Relaxed surfaces of BeSnP2 (I-42d)

Miller indices refer to the conventional cell with roughly a = 5.4 Å, c = 10.8 Å. A slab's termination, or an adsorbate's site, needn't be the most stable one. Unless it was free, the lattice is the bulk crystal's, which may come from another functional.

A (112) slab (8 Be, 16 P and 8 Sn atoms), relaxed in r2SCAN+rVV10 with the first 16 atoms held:
32
Lattice="6.6287 0 0 0 7.6261 0 0 0 24.579" pbc="T T F"
P 4.561 3.615 10.259
P 1.247 5.918 10.259
P 4.333 0.198 10.583
P 1.019 1.708 10.583
Be 2.242 0 11.201
Be 5.556 1.907 11.201
Sn 2.242 3.813 11.201
Sn 5.556 5.72 11.201
P 5.682 2.105 13.378
P 2.368 7.428 13.378
P 2.14 4.011 13.702
P 5.454 5.521 13.702
Sn 0.048 0 14.32
Sn 3.363 1.907 14.32
Be 0.048 3.813 14.32
Be 3.363 5.72 14.32
P 2.574 2.076 6.944
P 5.889 7.456 6.944
Be 3.347 3.777 7.896
Be 0.033 5.756 7.896
Sn 3.703 0.118 8.108
Sn 0.388 1.788 8.108
P 5.46 3.909 8.163
P 2.146 5.624 8.163
P 0.283 3.711 16.436
P 3.598 5.822 16.436
P 0.053 0.117 16.824
P 3.367 1.79 16.824
Be 4.545 0.016 16.874
Be 1.231 1.891 16.874
Sn 4.697 3.867 17.772
Sn 1.382 5.665 17.772

A (001) slab (12 Be, 24 P and 12 Sn atoms), relaxed in r2SCAN+rVV10:
48
Lattice="5.3925 0 0 0 10.785 0 0 0 30.5466" pbc="T T F"
P 3.347 1.783 7.171
P 1.992 3.589 7.159
Sn 5.368 2.691 8.417
Sn 0.578 8.727 8.358
Be 2.915 0.427 8.771
Be 2.446 4.932 8.766
P 1.566 6.712 9.681
P 3.83 9.448 9.686
P 1.451 1.326 9.955
P 3.879 4.028 9.966
Be 2.705 8.07 11.069
Be 2.659 2.692 11.229
Sn 0.02 5.479 11.228
Sn 5.294 10.745 11.298
P 4.011 7.074 12.544
P 1.348 9.107 12.525
P 3.957 1.615 12.606
P 1.334 3.797 12.569
Be 5.353 2.702 13.908
Sn 2.691 5.414 13.91
Be 5.383 8.089 13.909
Sn 2.636 10.754 13.945
P 1.004 1.348 15.273
P 4.309 4.056 15.272
P 1.047 6.741 15.273
P 4.309 9.425 15.275
Sn 2.636 2.727 16.602
Be 5.383 5.392 16.638
Sn 2.691 8.067 16.636
Be 5.353 10.779 16.639
P 3.957 1.081 17.941
P 1.348 4.374 18.021
P 4.011 6.408 18.002
P 1.334 9.684 17.978
Sn 5.294 2.736 19.249
Be 2.659 0.004 19.318
Sn 0.02 8.002 19.318
Be 2.705 5.412 19.477
P 1.451 1.37 20.592
P 3.879 9.453 20.581
P 3.83 4.033 20.86
P 1.566 6.769 20.866
Be 2.915 2.27 21.775
Be 2.446 8.55 21.78
Sn 5.368 0.005 22.129
Sn 0.578 4.755 22.188
P 3.347 0.914 23.376
P 1.992 9.892 23.387

A (211) slab (20 Be, 40 P and 20 Sn atoms), relaxed in r2SCAN+rVV10 with the first 28 atoms held:
80
Lattice="10.1043 0 0 -0.0636 13.2572 0 0 0 26.0505" pbc="T T F"
Be 1.439 2.2 11.26
Be 1.407 8.829 11.26
P 1.926 4.294 11.676
P 1.894 10.923 11.676
Sn 7.93 3.304 11.848
Sn 7.898 9.933 11.848
Sn 4.317 4.408 12.437
P 8.716 5.627 12.387
Sn 4.285 11.036 12.437
P 8.685 12.256 12.387
P 5.284 0.103 12.609
P 5.253 6.732 12.609
Be 0.704 5.511 13.025
Be 0.672 12.14 13.025
P 1.372 0.977 13.075
P 1.34 7.606 13.075
Be 7.195 6.615 13.614
Be 7.163 13.243 13.614
P 7.714 2.08 14.03
P 7.682 8.709 14.03
Sn 3.613 1.09 14.202
Sn 3.581 7.718 14.202
P 4.4 3.413 14.741
P 4.368 10.042 14.741
Sn 0 2.193 14.791
Sn -0.032 8.822 14.791
P 0.936 4.517 14.963
P 0.904 11.146 14.963
Sn 6.424 7.986 7.161
P 3.519 11.444 7.619
Sn 3.928 2.234 7.67
P 3.849 4.735 7.791
P 6.768 2.438 7.908
Sn 3.831 8.99 7.962
P 9.761 5.273 8.243
Be 5.452 11.954 8.293
P 9.835 12.061 8.292
Be 8.738 3.395 8.655
P 6.653 10.229 8.739
Be 5.688 4.225 8.964
Be 8.854 10.329 8.959
P 6.341 0.549 9.101
P 6.184 6.402 9.241
Sn 1.994 5.36 9.357
Sn 1.987 12.184 9.449
P 2.941 1.255 9.961
Sn 8.565 6.548 10.034
P 2.811 7.773 9.954
Sn 8.544 13.249 10.053
P 9.58 2.281 10.251
P 9.572 8.872 10.277
Be 4.927 7.519 10.625
Be 4.99 1.126 10.724
P 5.717 9.611 10.699
P 5.65 3.179 10.826
Be 6.492 3.273 15.427
P 7.153 5.364 15.486
Be 6.47 9.92 15.457
P 7.027 12.055 15.542
Be 2.827 4.408 15.963
Be 2.787 11.114 16.015
P 3.413 6.567 16.439
P 3.435 13.173 16.426
Sn 9.436 5.324 16.643
Sn 9.318 11.999 16.568
P 0.023 1.083 17.073
Sn 5.868 6.874 17.082
P 0.016 7.655 17.057
Be 2.115 1.265 17.269
Be 2.063 7.967 17.352
P 6.724 2.4 17.464
P 6.637 9.166 17.591
Sn 5.79 13.084 17.634
P 2.318 3.29 17.819
Be 8.736 9.016 17.84
P 2.05 10.018 17.769
Be 8.913 2.584 17.94
Sn 4.929 4.091 18.275
P 0.041 10.53 18.455
P 0.285 4.027 18.648

A (102) slab (12 Be, 24 P and 12 Sn atoms), relaxed in r2SCAN+rVV10:
48
Lattice="5.3925 0 0 0 15.2943 0 0 0 24.2362" pbc="T T F"
P 1.349 4.03 7.049
P 1.592 7.627 7.137
P 1.061 15.245 7.182
P 1.185 11.167 7.262
Sn 2.439 1.917 7.721
Be 2.443 5.791 7.723
Be 2.437 9.488 7.73
Sn 2.4 13.188 7.697
P 4.114 9.781 9.027
Sn 0.112 7.681 9.09
Sn 0.076 3.886 9.247
Be 0.083 11.475 9.179
P 4.387 13.378 9.22
Be 0.078 15.275 9.22
P 3.854 5.783 9.291
P 4.181 1.719 9.469
P 1.435 0.193 10.947
Sn 2.77 9.533 11.146
P 1.14 11.469 11.14
Be 2.767 1.927 11.192
P 1.701 3.835 11.173
Be 2.766 5.762 11.204
Sn 2.777 13.369 11.188
P 1.377 7.456 11.302
P 4.073 5.958 12.934
Sn 0.081 0.045 13.048
Be 0.069 7.652 13.033
Be 0.07 11.487 13.044
P 3.836 1.945 13.097
Sn 0.074 3.881 13.09
P 4.397 9.579 13.063
P 4.131 13.221 13.289
P 1.484 11.695 14.767
P 1.158 7.631 14.946
P 1.69 0.036 15.016
Sn 2.772 9.528 14.989
Be 2.774 13.433 15.016
Be 2.78 1.939 15.057
Sn 2.808 5.733 15.146
P 1.417 3.633 15.209
Sn 5.096 0.226 16.539
Be 5.134 3.926 16.506
Be 5.139 7.623 16.513
Sn 5.135 11.497 16.516
P 3.881 2.247 16.974
P 4.288 5.787 17.099
P 3.757 13.464 17.054
P 4.045 9.384 17.187

A (116) slab (14 Be, 28 P and 14 Sn atoms), relaxed in r2SCAN+rVV10 with the first 24 atoms held:
56
Lattice="7.6261 0 0 0 12.6592 0 0 0 24.5724" pbc="T T F"
Be 0 5.768 10.406
Sn 3.813 5.768 10.406
Be 1.907 12.098 10.406
Sn 5.72 12.098 10.406
P 5.521 1.921 10.73
P 4.011 8.25 10.73
P 2.105 1.563 10.9
P 7.428 7.892 10.9
Sn 0 2.322 12.04
Be 3.813 2.322 12.04
Sn 1.907 8.652 12.04
Be 5.72 8.652 12.04
P 0.198 4.805 12.363
P 1.708 11.134 12.363
P 3.615 4.447 12.533
P 5.918 10.776 12.533
Be 1.907 5.206 13.673
Sn 5.72 5.206 13.673
Be 0 11.536 13.673
Sn 3.813 11.536 13.673
P 4.011 1.359 13.996
P 5.521 7.689 13.996
P 7.428 1.001 14.166
P 2.105 7.331 14.166
P 3.953 2.61 7.342
P 5.58 8.939 7.342
Sn 4.688 0.265 7.393
P 7.392 2.309 7.386
Sn 4.845 6.595 7.393
P 2.141 8.639 7.386
Be 7.231 0.317 7.715
Be 2.302 6.647 7.715
Sn 1.845 2.748 8.642
Sn 0.062 9.077 8.642
Be 5.717 2.91 8.685
Be 3.816 9.239 8.685
P 5.922 5.069 9.198
P 1.69 5.265 9.157
P 3.611 11.398 9.198
P 0.216 11.594 9.157
Be 5.63 1.639 15.318
Be 3.902 7.969 15.318
Sn 1.932 1.699 15.367
Sn 7.601 8.029 15.367
P 1.631 4.249 15.705
P 0.276 10.579 15.705
P 5.829 3.754 15.815
P 3.703 10.084 15.815
Be 7.39 4.946 16.533
Be 2.142 11.275 16.533
Sn 3.829 5.013 16.613
Sn 5.704 11.343 16.613
P 4.855 0.824 17.389
P 4.677 7.153 17.389
P 2.659 0.458 17.456
P 6.874 6.787 17.456

A (213) slab (12 Be, 24 P and 12 Sn atoms), relaxed in r2SCAN+rVV10 with the first 19 atoms held:
48
Lattice="6.6287 0 0 2.1934 11.8568 0 0 0 25.9618" pbc="T T F"
Sn 7.75 8.376 10.797
P 6.527 10.569 10.755
P 1.019 0.17 11.152
P 4.561 2.094 11.341
Be 4.435 10.216 11.299
Be 5.556 0.198 11.8
P 1.247 4.316 11.947
Sn 2.242 2.038 12.302
Sn 5.556 3.877 12.803
P 4.333 6.07 12.761
P 7.648 7.527 13.158
Be 2.242 5.717 13.305
P 4.561 9.452 13.347
Be 5.556 7.556 13.806
P 7.876 11.674 13.953
Sn 2.242 9.395 14.308
P 2.14 1.571 14.767
Sn 5.556 11.235 14.809
P 5.454 3.028 15.165
P 5.16 9.305 6.873
P 8.677 11.094 7.219
P 3.009 1.391 7.694
Be 5.948 7.835 7.955
Be 3.379 9.587 7.983
Sn 6.378 11.052 8.212
Be 3.879 2.982 8.7
Sn 0.786 0.954 8.754
P 2.78 4.728 8.917
P 6.554 6.537 9.422
P 5.831 2.919 9.454
Be 7.451 4.573 9.854
P 3.401 8.765 9.964
Sn 4.14 6.363 10.219
Be 6.656 1.225 15.303
P 2.292 4.947 15.33
Be 3.358 3.097 15.673
P 5.722 7.145 15.963
Sn 6.596 4.797 16.54
Sn 3.457 6.534 16.883
Be 6.704 8.783 16.908
P 2.222 8.865 16.879
P 5.574 10.557 17.254
P 0.262 0.625 17.403
Be 3.441 10.594 17.37
P 3.585 2.895 17.825
P 4.527 4.693 18.543
Sn 1.095 2.757 18.671
Sn 4.649 0.533 18.78

A (111) slab (12 Be, 24 P and 12 Sn atoms), relaxed in r2SCAN+rVV10 with the first 19 atoms held:
48
Lattice="7.6261 0 0 -3.8131 11.4952 0 0 0 24.8088" pbc="T T F"
Be 1.907 1.925 10.474
Sn 5.72 1.925 10.474
P 1.708 9.017 10.737
P -1.708 8.886 11.111
Be 0 10.23 11.374
Sn 3.813 10.23 11.374
P 4.011 5.827 11.636
P -0.198 5.696 12.01
Be -1.907 7.04 12.273
Sn 1.907 7.04 12.273
P 1.708 2.637 12.536
P 5.918 2.506 12.91
Be 0 3.85 13.172
Sn 3.813 3.85 13.172
P 0.198 10.942 13.435
P 3.615 10.811 13.809
Sn 1.907 0.66 14.072
Be 5.72 0.66 14.072
P -2.105 7.752 14.334
P -2.076 10.191 7.104
P 2.175 10.027 7.308
P 0.233 6.999 7.946
Sn 0.077 10.97 8.045
Be 3.859 11.009 8.123
Sn -1.855 8.172 8.623
P 3.595 6.96 8.743
Be 1.875 8.265 8.652
P 5.568 3.811 8.859
Be 3.882 4.998 9.511
Sn -0.003 5.085 9.52
P 2.13 3.793 9.554
P 0.205 0.726 9.858
P 3.618 0.595 10.254
P 2.153 7.622 14.716
Sn 0.009 8.936 14.954
Be 3.857 8.989 15.024
P 0.157 4.512 15.297
Be 1.934 5.626 15.432
P 3.699 4.45 15.657
Sn -1.834 5.91 16.05
P 5.703 1.464 16.168
Be 3.824 2.397 16.308
P 2.066 1.258 16.514
Be -1.829 10.705 17.109
Sn 2.028 10.689 17.134
Sn 0.081 2.781 17.244
P 4.103 9.423 17.196
P -0.116 9.443 17.412

A (101) slab (12 Be, 24 P and 12 Sn atoms), relaxed in r2SCAN+rVV10 with the first 24 atoms held:
48
Lattice="6.6287 0 0 -2.2419 9.8525 0 0 0 29.369" pbc="T T F"
Be 4.435 0.977 11.365
Be 0 5.903 11.365
P 3.212 2.69 11.968
P -1.223 7.616 11.968
Be 1.121 2.452 12.572
Be 3.314 7.379 12.572
P 0.126 4.371 12.925
P 2.319 9.297 12.925
Sn 4.435 3.928 13.779
Sn 0 8.854 13.779
P 1.247 1.227 14.383
P 3.44 6.153 14.383
Sn 5.556 0.478 14.986
Sn 1.121 5.404 14.986
P 4.333 2.498 15.841
P -0.102 7.424 15.841
Be 2.242 1.953 16.193
Be 4.435 6.879 16.193
P 1.019 3.667 16.797
P 3.212 8.593 16.797
Be 5.556 3.429 17.401
Be 1.121 8.355 17.401
P 2.368 0.421 17.753
P 4.561 5.348 17.753
P 1.133 6.273 7.349
P 2.017 4.328 7.795
P 4.641 8.349 7.985
Be -0.813 6.593 8.186
Sn 2.344 7.9 8.956
Sn 0.257 3.158 9.205
P 3.544 0.298 9.461
P -1.15 5.124 9.618
Sn -0.966 9.298 10.069
Sn 3.149 4.468 10.195
P -0.057 1.434 10.978
P 2.066 6.511 11.061
Sn 2.263 4.844 18.615
Sn -2.161 9.836 18.605
P 5.618 2.176 19.181
P 1.155 7.072 19.222
Sn -1.207 6.421 19.914
Sn 3.473 0.995 19.97
Be 2.3 8.378 20.383
P 2.163 3.209 20.642
Be -0.026 3.29 20.694
P 4.336 8.546 20.77
Be 3.84 4.074 21.419
P -0.977 4.809 21.835
